Relaxed structures: Cmcm ScGe(010) on P63/mmc Ru(0001)

6 cells of ScGe(010) on 14 of Ru(0001), with [101] along [11-20]; the film is strained by +0.0% and −2.3% in the plane and +0.4% along its normal. The learned potential PET-MAD placed the film on the substrate, for up to three pairs of terminations. DFT then relaxed up to 6 Å on each side of the interface, with the rest of the substrate held and the rest of the film rigid, and the same atoms of each slab alone.

The interface (36 Ge, 84 Ru and 36 Sc atoms), relaxed in r2SCAN+rVV10:
156
Lattice="-5.3983 0 0 1.3496 -16.3628 0 0 0 38.4" pbc="T T F"
Ru -4.048 -14.806 6.506
Ru -1.349 -14.806 6.506
Ru -2.698 -12.468 6.506
Ru 0.001 -12.468 6.506
Ru -4.048 -10.131 6.506
Ru -1.349 -10.131 6.506
Ru -2.698 -7.793 6.506
Ru 0.001 -7.793 6.506
Ru -4.048 -5.455 6.506
Ru -1.349 -5.455 6.506
Ru -2.698 -3.118 6.506
Ru 0.001 -3.118 6.506
Ru -4.048 -0.78 6.506
Ru -1.349 -0.78 6.506
Ru -2.699 -15.583 8.558
Ru 0 -15.583 8.558
Ru -4.049 -13.246 8.558
Ru -1.349 -13.246 8.558
Ru -2.699 -10.908 8.558
Ru 0 -10.908 8.558
Ru -4.049 -8.571 8.558
Ru -1.349 -8.571 8.558
Ru -2.699 -6.233 8.558
Ru 0 -6.233 8.558
Ru -4.049 -3.896 8.558
Ru -1.349 -3.896 8.558
Ru -2.699 -1.558 8.558
Ru 0 -1.558 8.558
Ru -4.049 -14.806 10.709
Ru -1.35 -14.806 10.709
Ru -2.7 -12.468 10.709
Ru -0.001 -12.468 10.709
Ru -4.049 -10.13 10.709
Ru -1.35 -10.13 10.709
Ru -2.7 -7.793 10.709
Ru -0.001 -7.793 10.709
Ru -4.049 -5.455 10.709
Ru -1.35 -5.455 10.709
Ru -2.7 -3.118 10.709
Ru -0.001 -3.118 10.709
Ru -4.049 -0.78 10.709
Ru -1.35 -0.78 10.709
Ru -2.706 -15.566 12.848
Ru -0.01 -15.57 12.847
Ru -1.359 -8.566 12.848
Ru -2.698 -6.237 12.843
Ru -0.001 -6.214 12.845
Ru -4.035 -3.885 12.841
Ru -1.364 -3.886 12.839
Ru -2.702 -1.56 12.838
Ru -0.005 -1.539 12.838
Ru -4.054 -13.232 12.861
Ru -1.349 -13.234 12.85
Ru -2.704 -10.897 12.861
Ru -0.003 -10.901 12.855
Ru -4.036 -8.573 12.85
Ru -4.068 -14.803 14.949
Ru 0.014 -7.793 14.907
Ru -4.011 -5.444 14.95
Ru -1.372 -5.444 14.935
Ru -0.001 -3.127 14.888
Ru -4.029 -0.774 14.934
Ru -1.362 -14.797 14.994
Ru -2.694 -12.466 14.974
Ru 0.001 -12.454 15.003
Ru -4.053 -10.128 15.005
Ru -1.355 -10.122 14.966
Ru -2.691 -7.781 14.998
Ru -2.701 -3.1 15.016
Ru -1.382 -0.78 14.957
Ru 0.006 -6.221 16.896
Ru 0.002 -1.573 16.886
Ru -2.787 -15.612 17.037
Ru -1.296 -8.532 17.009
Ru -1.279 -3.918 17.049
Ru 0.009 -15.615 17.061
Ru -3.998 -13.289 17.063
Ru -1.348 -13.207 17.071
Ru -2.722 -10.934 17.074
Ru -0.019 -10.83 17.103
Ru -4.029 -8.555 17.085
Ru -4.1 -3.895 17.057
Ru -2.665 -6.233 17.184
Ru -2.723 -1.528 17.212
Sc -1.588 -14.86 19.287
Ge 1.108 -14.809 19.278
Sc 0.754 -12.094 19.341
Sc -2.234 -9.355 19.322
Sc 0.276 -6.695 19.317
Sc -2.657 -3.914 19.306
Sc -0.108 -1.166 19.317
Ge -1.937 -12.095 19.42
Ge 0.469 -9.394 19.414
Ge 0.046 -3.927 19.432
Ge -2.435 -6.634 19.759
Ge -2.806 -1.214 19.794
Ge -3.142 -13.466 21.412
Ge -0.728 -10.752 21.448
Ge -0.174 -16.173 21.5
Ge -3.691 -8.033 21.502
Ge -1.16 -5.258 21.47
Ge -4.09 -2.592 21.495
Sc -3.415 -10.746 21.943
Sc -2.89 -16.184 21.96
Sc -0.456 -13.47 21.952
Sc -0.98 -8.025 21.958
Sc -3.867 -5.303 21.988
Sc -1.379 -2.547 21.986
Sc -0.252 -16.196 24.236
Sc -3.176 -13.469 24.236
Sc -0.701 -10.742 24.236
Sc -3.626 -8.015 24.236
Sc -1.151 -5.288 24.236
Sc -4.075 -2.561 24.236
Ge -2.951 -16.196 24.711
Ge -0.477 -13.469 24.711
Ge -3.401 -10.742 24.711
Ge -0.927 -8.015 24.711
Ge -3.851 -5.287 24.711
Ge -1.377 -2.56 24.711
Ge -1.715 -14.834 26.527
Ge 0.759 -12.107 26.527
Ge -2.165 -9.38 26.527
Ge 0.31 -6.653 26.527
Ge -2.615 -3.926 26.527
Ge -0.14 -1.199 26.527
Sc 0.985 -14.834 27
Sc -1.939 -12.107 27
Sc 0.535 -9.38 27
Sc -2.389 -6.653 27
Sc 0.085 -3.925 27
Sc -2.839 -1.198 27
Sc -1.718 -14.835 29.269
Sc 0.756 -12.108 29.269
Sc -2.168 -9.381 29.269
Sc 0.306 -6.653 29.269
Sc -2.618 -3.926 29.269
Sc -0.143 -1.199 29.269
Ge 0.979 -14.833 29.747
Ge -1.945 -12.106 29.747
Ge 0.529 -9.379 29.747
Ge -2.395 -6.652 29.747
Ge 0.079 -3.925 29.747
Ge -2.845 -1.197 29.747
Ge -0.258 -16.199 31.642
Ge -3.182 -13.472 31.642
Ge -0.708 -10.744 31.642
Ge -3.632 -8.017 31.642
Ge -1.158 -5.29 31.642
Ge -4.082 -2.563 31.642
Sc -2.956 -16.197 31.894
Sc -0.482 -13.47 31.894
Sc -3.406 -10.743 31.894
Sc -0.932 -8.016 31.894
Sc -3.856 -5.289 31.894
Sc -1.382 -2.562 31.894

The strained slab of Cmcm ScGe(010) alone (36 Ge and 36 Sc atoms), relaxed in r2SCAN+rVV10:
72
Lattice="-5.3983 0 0 1.3496 -16.3628 0 0 0 25.6" pbc="T T F"
Sc -1.702 -14.832 6.504
Sc 0.772 -12.105 6.504
Sc -2.152 -9.377 6.504
Sc 0.322 -6.65 6.504
Sc -2.602 -3.923 6.504
Sc -0.128 -1.196 6.504
Ge 0.997 -14.832 6.746
Ge -1.928 -12.105 6.746
Ge 0.547 -9.378 6.746
Ge -2.377 -6.651 6.746
Ge 0.097 -3.923 6.746
Ge -2.827 -1.196 6.746
Ge -0.241 -16.195 8.663
Ge -3.165 -13.468 8.663
Ge -0.691 -10.741 8.663
Ge -3.615 -8.014 8.663
Ge -1.141 -5.287 8.663
Ge -4.065 -2.56 8.663
Sc -2.94 -16.196 9.139
Sc -0.466 -13.469 9.139
Sc -3.39 -10.742 9.139
Sc -0.916 -8.014 9.139
Sc -3.84 -5.287 9.139
Sc -1.365 -2.56 9.139
Sc -0.241 -16.197 11.421
Sc -3.165 -13.47 11.421
Sc -0.691 -10.743 11.421
Sc -3.615 -8.016 11.421
Sc -1.141 -5.289 11.421
Sc -4.065 -2.561 11.421
Ge -2.94 -16.197 11.896
Ge -0.466 -13.47 11.896
Ge -3.39 -10.742 11.896
Ge -0.916 -8.015 11.896
Ge -3.84 -5.288 11.896
Ge -1.366 -2.561 11.896
Ge -1.704 -14.835 13.711
Ge 0.77 -12.108 13.711
Ge -2.154 -9.381 13.711
Ge 0.32 -6.654 13.711
Ge -2.604 -3.926 13.711
Ge -0.13 -1.199 13.711
Sc 0.996 -14.835 14.185
Sc -1.928 -12.108 14.185
Sc 0.546 -9.38 14.185
Sc -2.378 -6.653 14.185
Sc 0.096 -3.926 14.185
Sc -2.828 -1.199 14.185
Sc -1.707 -14.836 16.454
Sc 0.767 -12.108 16.454
Sc -2.157 -9.381 16.454
Sc 0.317 -6.654 16.454
Sc -2.607 -3.927 16.454
Sc -0.133 -1.2 16.454
Ge 0.99 -14.834 16.932
Ge -1.934 -12.107 16.932
Ge 0.54 -9.38 16.932
Ge -2.384 -6.652 16.932
Ge 0.09 -3.925 16.932
Ge -2.834 -1.198 16.932
Ge -0.247 -16.199 18.827
Ge -3.171 -13.472 18.827
Ge -0.697 -10.745 18.827
Ge -3.621 -8.018 18.827
Ge -1.147 -5.291 18.827
Ge -4.071 -2.564 18.827
Sc -2.946 -16.198 19.079
Sc -0.471 -13.471 19.079
Sc -3.395 -10.744 19.079
Sc -0.921 -8.016 19.079
Sc -3.845 -5.289 19.079
Sc -1.371 -2.562 19.079
